Relaxed structures from a DFT study of CH2CHC adsorbed on N-terminated ε-TaN(10-11)

They can include metastable forms and reference structures, such as a clean host or a free molecule. Learned potentials proposed many of the starting structures, and made any amorphous part.

A slab (C3H3N48Ta48), relaxed in rev-vdW-DF2 with the first 56 atoms held:
102
Lattice="10.7408 0 0 0 10.4199 0 0 0 25" pbc="T T F"
N 3.712 1.023 6
N 9.083 3.628 6
N 3.712 6.233 6
N 9.083 8.838 6
Ta 5.541 0 6.553
Ta 0.17 2.605 6.553
Ta 5.541 5.21 6.553
Ta 0.17 7.815 6.553
Ta 2.224 0 6.961
N 7.594 0.559 6.961
Ta 7.594 2.605 6.961
N 2.224 3.164 6.961
Ta 2.224 5.21 6.961
N 7.594 5.769 6.961
Ta 7.594 7.815 6.961
N 2.224 8.374 6.961
Ta 9.648 0 7.369
Ta 4.277 2.605 7.369
Ta 9.648 5.21 7.369
Ta 4.277 7.815 7.369
N 0.735 1.023 7.922
N 6.106 3.628 7.922
N 0.735 6.233 7.922
N 6.106 8.838 7.922
N 5.292 1.023 8.447
N 10.662 3.628 8.447
N 5.292 6.233 8.447
N 10.662 8.838 8.447
Ta 7.12 0 9
Ta 1.75 2.605 9
Ta 7.12 5.21 9
Ta 1.75 7.815 9
Ta 3.803 0 9.408
N 9.174 0.559 9.408
Ta 9.174 2.605 9.408
N 3.803 3.164 9.408
Ta 3.803 5.21 9.408
N 9.174 5.769 9.408
Ta 9.174 7.815 9.408
N 3.803 8.374 9.408
Ta 0.486 0 9.816
Ta 5.857 2.605 9.816
Ta 0.486 5.21 9.816
Ta 5.857 7.815 9.816
N 2.315 1.023 10.369
N 7.685 3.628 10.369
N 2.315 6.233 10.369
N 7.685 8.838 10.369
N 6.872 1.023 10.894
N 1.501 3.628 10.894
N 6.872 6.233 10.894
N 1.501 8.838 10.894
Ta 8.7 0 11.447
Ta 3.33 2.605 11.447
Ta 8.7 5.21 11.447
Ta 3.33 7.815 11.447
Ta 0.009 2.604 11.843
Ta 0.019 7.809 11.849
Ta 5.393 10.4 11.846
N 0.02 0.561 11.86
N 5.38 3.159 11.855
Ta 5.38 5.205 11.863
N 0.014 5.767 11.858
N 5.376 8.36 11.863
Ta 2.088 0.001 12.277
Ta 7.438 2.604 12.264
Ta 2.072 5.222 12.268
Ta 7.429 7.809 12.265
N 3.918 1.018 12.811
N 9.272 3.633 12.794
N 3.887 6.243 12.809
N 9.269 8.838 12.798
N 8.425 1.001 13.336
N 3.046 3.605 13.277
N 8.413 6.216 13.328
N 3.054 8.82 13.383
Ta 10.36 0.04 13.933
Ta 4.991 2.582 13.912
Ta 10.347 5.235 13.937
Ta 4.961 7.776 13.941
Ta 6.874 10.379 14.23
N 1.63 0.626 14.282
Ta 1.513 2.643 14.327
N 6.996 3.203 14.32
Ta 6.862 5.215 14.268
N 1.619 5.806 14.304
Ta 1.478 7.811 14.258
N 6.986 8.361 14.324
Ta 9.106 2.646 14.595
Ta 9.094 7.846 14.592
Ta 3.693 0.042 14.723
Ta 3.657 5.08 14.682
N 5.434 0.955 15.098
N 10.719 3.613 15.177
N 5.342 6.109 15.164
N 10.739 8.8 15.153
C 3.375 3.276 15.771
C 2.861 2.235 16.538
C 3.295 0.869 16.854
H 1.85 2.454 16.95
H 4.304 0.793 17.272
H 2.555 0.338 17.465

A slab (C3H3N48Ta48), relaxed in rev-vdW-DF2 with the first 56 atoms held:
102
Lattice="10.7408 0 0 0 10.4199 0 0 0 25" pbc="T T F"
N 3.712 1.023 6
N 9.083 3.628 6
N 3.712 6.233 6
N 9.083 8.838 6
Ta 5.541 0 6.553
Ta 0.17 2.605 6.553
Ta 5.541 5.21 6.553
Ta 0.17 7.815 6.553
Ta 2.224 0 6.961
N 7.594 0.559 6.961
Ta 7.594 2.605 6.961
N 2.224 3.164 6.961
Ta 2.224 5.21 6.961
N 7.594 5.769 6.961
Ta 7.594 7.815 6.961
N 2.224 8.374 6.961
Ta 9.648 0 7.369
Ta 4.277 2.605 7.369
Ta 9.648 5.21 7.369
Ta 4.277 7.815 7.369
N 0.735 1.023 7.922
N 6.106 3.628 7.922
N 0.735 6.233 7.922
N 6.106 8.838 7.922
N 5.292 1.023 8.447
N 10.662 3.628 8.447
N 5.292 6.233 8.447
N 10.662 8.838 8.447
Ta 7.12 0 9
Ta 1.75 2.605 9
Ta 7.12 5.21 9
Ta 1.75 7.815 9
Ta 3.803 0 9.408
N 9.174 0.559 9.408
Ta 9.174 2.605 9.408
N 3.803 3.164 9.408
Ta 3.803 5.21 9.408
N 9.174 5.769 9.408
Ta 9.174 7.815 9.408
N 3.803 8.374 9.408
Ta 0.486 0 9.816
Ta 5.857 2.605 9.816
Ta 0.486 5.21 9.816
Ta 5.857 7.815 9.816
N 2.315 1.023 10.369
N 7.685 3.628 10.369
N 2.315 6.233 10.369
N 7.685 8.838 10.369
N 6.872 1.023 10.894
N 1.501 3.628 10.894
N 6.872 6.233 10.894
N 1.501 8.838 10.894
Ta 8.7 0 11.447
Ta 3.33 2.605 11.447
Ta 8.7 5.21 11.447
Ta 3.33 7.815 11.447
N 0.014 0.548 11.846
Ta 0.026 2.585 11.844
N 5.382 3.159 11.845
Ta 5.371 5.202 11.822
Ta 5.389 10.408 11.846
N 0.002 5.767 11.869
Ta 0.011 7.81 11.861
N 5.388 8.368 11.854
Ta 7.451 2.586 12.264
Ta 2.059 5.214 12.273
Ta 7.452 7.829 12.279
Ta 2.072 10.408 12.253
N 3.897 1.019 12.787
N 9.3 3.621 12.819
N 3.913 6.226 12.79
N 9.26 8.861 12.793
N 3.041 3.614 13.323
N 3.066 8.812 13.321
N 8.433 1.004 13.395
N 8.414 6.223 13.353
Ta 4.949 2.624 13.91
Ta 5.01 7.818 13.936
Ta 10.367 10.388 13.908
Ta 10.35 5.233 13.973
Ta 1.525 2.553 14.231
N 6.935 3.149 14.249
Ta 1.519 7.824 14.25
Ta 6.847 0.01 14.253
N 1.634 0.526 14.311
Ta 6.899 5.149 14.342
N 1.652 5.823 14.323
N 6.991 8.439 14.295
Ta 3.723 0.023 14.589
Ta 3.742 5.245 14.601
Ta 9.048 2.809 14.694
Ta 9.101 7.76 14.7
N 0.141 3.543 15.13
N 0.026 8.776 15.135
N 5.353 0.982 15.151
N 5.374 6.173 15.174
C 8.611 4.749 15.588
C 9.376 5.824 16.188
H 10.338 5.591 16.676
C 8.657 7.033 16.707
H 7.61 6.85 16.976
H 9.197 7.587 17.486

A slab (C3H3N48Ta48), relaxed in rev-vdW-DF2 with the first 56 atoms held:
102
Lattice="10.7408 0 0 0 10.4199 0 0 0 25" pbc="T T F"
N 3.712 1.023 6
N 9.083 3.628 6
N 3.712 6.233 6
N 9.083 8.838 6
Ta 5.541 0 6.553
Ta 0.17 2.605 6.553
Ta 5.541 5.21 6.553
Ta 0.17 7.815 6.553
Ta 2.224 0 6.961
N 7.594 0.559 6.961
Ta 7.594 2.605 6.961
N 2.224 3.164 6.961
Ta 2.224 5.21 6.961
N 7.594 5.769 6.961
Ta 7.594 7.815 6.961
N 2.224 8.374 6.961
Ta 9.648 0 7.369
Ta 4.277 2.605 7.369
Ta 9.648 5.21 7.369
Ta 4.277 7.815 7.369
N 0.735 1.023 7.922
N 6.106 3.628 7.922
N 0.735 6.233 7.922
N 6.106 8.838 7.922
N 5.292 1.023 8.447
N 10.662 3.628 8.447
N 5.292 6.233 8.447
N 10.662 8.838 8.447
Ta 7.12 0 9
Ta 1.75 2.605 9
Ta 7.12 5.21 9
Ta 1.75 7.815 9
Ta 3.803 0 9.408
N 9.174 0.559 9.408
Ta 9.174 2.605 9.408
N 3.803 3.164 9.408
Ta 3.803 5.21 9.408
N 9.174 5.769 9.408
Ta 9.174 7.815 9.408
N 3.803 8.374 9.408
Ta 0.486 0 9.816
Ta 5.857 2.605 9.816
Ta 0.486 5.21 9.816
Ta 5.857 7.815 9.816
N 2.315 1.023 10.369
N 7.685 3.628 10.369
N 2.315 6.233 10.369
N 7.685 8.838 10.369
N 6.872 1.023 10.894
N 1.501 3.628 10.894
N 6.872 6.233 10.894
N 1.501 8.838 10.894
Ta 8.7 0 11.447
Ta 3.33 2.605 11.447
Ta 8.7 5.21 11.447
Ta 3.33 7.815 11.447
Ta 0.024 2.583 11.847
Ta 5.376 5.207 11.841
N 0.005 0.543 11.867
N 5.391 3.167 11.862
N 0.01 5.761 11.863
Ta 0.013 7.809 11.863
N 5.381 8.37 11.857
Ta 5.391 10.413 11.851
Ta 7.458 2.606 12.277
Ta 2.063 5.207 12.267
Ta 7.439 7.832 12.256
Ta 2.06 10.411 12.265
N 3.901 1.021 12.799
N 9.291 3.621 12.825
N 3.9 6.233 12.798
N 9.262 8.84 12.814
N 3.054 3.604 13.334
N 8.409 6.234 13.253
N 3.046 8.82 13.326
N 8.427 1.016 13.384
Ta 4.986 2.644 13.931
Ta 10.339 5.19 13.917
Ta 4.971 7.83 13.939
Ta 10.324 10.386 13.948
Ta 1.525 2.541 14.229
N 1.619 0.523 14.328
N 6.998 3.254 14.285
Ta 6.911 5.254 14.328
N 1.608 5.804 14.318
Ta 1.494 7.821 14.265
N 6.995 8.398 14.316
Ta 6.859 10.414 14.265
Ta 3.732 0.027 14.592
Ta 3.73 5.247 14.601
Ta 9.075 2.642 14.729
Ta 9.007 7.711 14.672
N 0.084 3.523 15.088
N 5.38 0.985 15.153
N 5.359 6.201 15.167
N 10.698 8.702 15.164
C 8.771 5.721 15.652
C 9.093 4.745 16.628
H 7.335 3.463 16.795
C 8.424 3.514 16.9
H 10.064 4.849 17.135
H 8.825 2.93 17.735

A slab (C3H3N48Ta48), relaxed in rev-vdW-DF2 with the first 56 atoms held:
102
Lattice="10.7408 0 0 0 10.4199 0 0 0 25" pbc="T T F"
N 3.712 1.023 6
N 9.083 3.628 6
N 3.712 6.233 6
N 9.083 8.838 6
Ta 5.541 0 6.553
Ta 0.17 2.605 6.553
Ta 5.541 5.21 6.553
Ta 0.17 7.815 6.553
Ta 2.224 0 6.961
N 7.594 0.559 6.961
Ta 7.594 2.605 6.961
N 2.224 3.164 6.961
Ta 2.224 5.21 6.961
N 7.594 5.769 6.961
Ta 7.594 7.815 6.961
N 2.224 8.374 6.961
Ta 9.648 0 7.369
Ta 4.277 2.605 7.369
Ta 9.648 5.21 7.369
Ta 4.277 7.815 7.369
N 0.735 1.023 7.922
N 6.106 3.628 7.922
N 0.735 6.233 7.922
N 6.106 8.838 7.922
N 5.292 1.023 8.447
N 10.662 3.628 8.447
N 5.292 6.233 8.447
N 10.662 8.838 8.447
Ta 7.12 0 9
Ta 1.75 2.605 9
Ta 7.12 5.21 9
Ta 1.75 7.815 9
Ta 3.803 0 9.408
N 9.174 0.559 9.408
Ta 9.174 2.605 9.408
N 3.803 3.164 9.408
Ta 3.803 5.21 9.408
N 9.174 5.769 9.408
Ta 9.174 7.815 9.408
N 3.803 8.374 9.408
Ta 0.486 0 9.816
Ta 5.857 2.605 9.816
Ta 0.486 5.21 9.816
Ta 5.857 7.815 9.816
N 2.315 1.023 10.369
N 7.685 3.628 10.369
N 2.315 6.233 10.369
N 7.685 8.838 10.369
N 6.872 1.023 10.894
N 1.501 3.628 10.894
N 6.872 6.233 10.894
N 1.501 8.838 10.894
Ta 8.7 0 11.447
Ta 3.33 2.605 11.447
Ta 8.7 5.21 11.447
Ta 3.33 7.815 11.447
Ta 0.016 2.6 11.844
N 0.012 0.559 11.852
N 5.38 3.146 11.862
Ta 5.394 5.19 11.857
N 0.016 5.771 11.863
Ta 0.012 7.81 11.851
N 5.38 8.364 11.868
Ta 5.382 10.409 11.856
Ta 2.076 0.014 12.255
Ta 7.436 2.6 12.262
Ta 2.074 5.212 12.275
Ta 7.432 7.81 12.273
N 3.888 1.028 12.804
N 9.274 3.629 12.796
N 3.92 6.228 12.814
N 9.274 8.838 12.804
N 8.413 1.004 13.328
N 3.052 3.605 13.335
N 8.422 6.209 13.338
N 3.048 8.846 13.261
Ta 10.352 0.014 13.933
Ta 4.974 2.579 13.934
Ta 10.356 5.25 13.937
Ta 4.949 7.782 13.957
N 1.596 0.617 14.274
Ta 1.476 2.618 14.256
N 7.001 3.164 14.318
Ta 6.885 5.175 14.257
N 6.972 8.394 14.327
Ta 6.856 10.414 14.258
N 1.668 5.808 14.354
Ta 1.598 7.843 14.383
Ta 9.094 2.637 14.591
Ta 3.738 5.184 14.617
Ta 9.126 7.847 14.604
Ta 3.599 10.38 14.722
N 5.362 0.915 15.138
N 10.736 3.587 15.16
N 5.397 6.121 15.154
N 0.019 8.809 15.171
C 3.38 8.38 15.608
C 3.677 9.111 16.788
H 1.85 10.257 16.824
C 2.918 10.26 17.063
H 4.652 8.994 17.288
H 3.26 0.562 17.806

A slab (C3H3N48Ta48), relaxed in rev-vdW-DF2 with the first 56 atoms held:
102
Lattice="10.7408 0 0 0 10.4199 0 0 0 25" pbc="T T F"
N 3.712 1.023 6
N 9.083 3.628 6
N 3.712 6.233 6
N 9.083 8.838 6
Ta 5.541 0 6.553
Ta 0.17 2.605 6.553
Ta 5.541 5.21 6.553
Ta 0.17 7.815 6.553
Ta 2.224 0 6.961
N 7.594 0.559 6.961
Ta 7.594 2.605 6.961
N 2.224 3.164 6.961
Ta 2.224 5.21 6.961
N 7.594 5.769 6.961
Ta 7.594 7.815 6.961
N 2.224 8.374 6.961
Ta 9.648 0 7.369
Ta 4.277 2.605 7.369
Ta 9.648 5.21 7.369
Ta 4.277 7.815 7.369
N 0.735 1.023 7.922
N 6.106 3.628 7.922
N 0.735 6.233 7.922
N 6.106 8.838 7.922
N 5.292 1.023 8.447
N 10.662 3.628 8.447
N 5.292 6.233 8.447
N 10.662 8.838 8.447
Ta 7.12 0 9
Ta 1.75 2.605 9
Ta 7.12 5.21 9
Ta 1.75 7.815 9
Ta 3.803 0 9.408
N 9.174 0.559 9.408
Ta 9.174 2.605 9.408
N 3.803 3.164 9.408
Ta 3.803 5.21 9.408
N 9.174 5.769 9.408
Ta 9.174 7.815 9.408
N 3.803 8.374 9.408
Ta 0.486 0 9.816
Ta 5.857 2.605 9.816
Ta 0.486 5.21 9.816
Ta 5.857 7.815 9.816
N 2.315 1.023 10.369
N 7.685 3.628 10.369
N 2.315 6.233 10.369
N 7.685 8.838 10.369
N 6.872 1.023 10.894
N 1.501 3.628 10.894
N 6.872 6.233 10.894
N 1.501 8.838 10.894
Ta 8.7 0 11.447
Ta 3.33 2.605 11.447
Ta 8.7 5.21 11.447
Ta 3.33 7.815 11.447
N 0.01 0.563 11.821
Ta 5.389 5.2 11.842
Ta 0.027 7.796 11.849
Ta 0.011 2.605 11.862
N 5.39 3.158 11.862
N 0.013 5.759 11.863
N 5.383 8.372 11.856
Ta 5.391 10.416 11.858
Ta 7.446 2.609 12.284
Ta 2.072 5.213 12.258
Ta 7.44 7.814 12.266
Ta 2.07 10.416 12.261
N 3.902 1.025 12.796
N 9.253 3.644 12.805
N 3.906 6.233 12.788
N 9.296 8.833 12.808
N 3.049 3.62 13.325
N 8.416 0.97 13.379
N 8.396 6.195 13.36
N 3.033 8.797 13.352
Ta 10.397 0.047 13.872
Ta 4.979 2.637 13.941
Ta 10.343 5.21 13.937
Ta 4.966 7.842 13.927
Ta 6.816 0.009 14.303
N 1.649 0.593 14.331
Ta 1.517 2.615 14.254
N 6.974 3.217 14.293
Ta 6.839 5.207 14.258
N 1.628 5.813 14.302
Ta 1.472 7.822 14.287
N 6.988 8.439 14.296
Ta 3.722 0.036 14.594
Ta 3.72 5.259 14.591
Ta 9.064 7.871 14.611
Ta 9.102 2.53 14.667
N 5.325 1.006 15.184
N 0.026 3.556 15.153
N 5.365 6.21 15.155
N 0.092 8.879 15.311
C 9.641 9.526 15.79
C 9.726 0.518 16.155
C 8.478 1.296 16.42
H 7.579 0.671 16.58
H 10.625 0.817 16.71
H 8.536 1.971 17.291
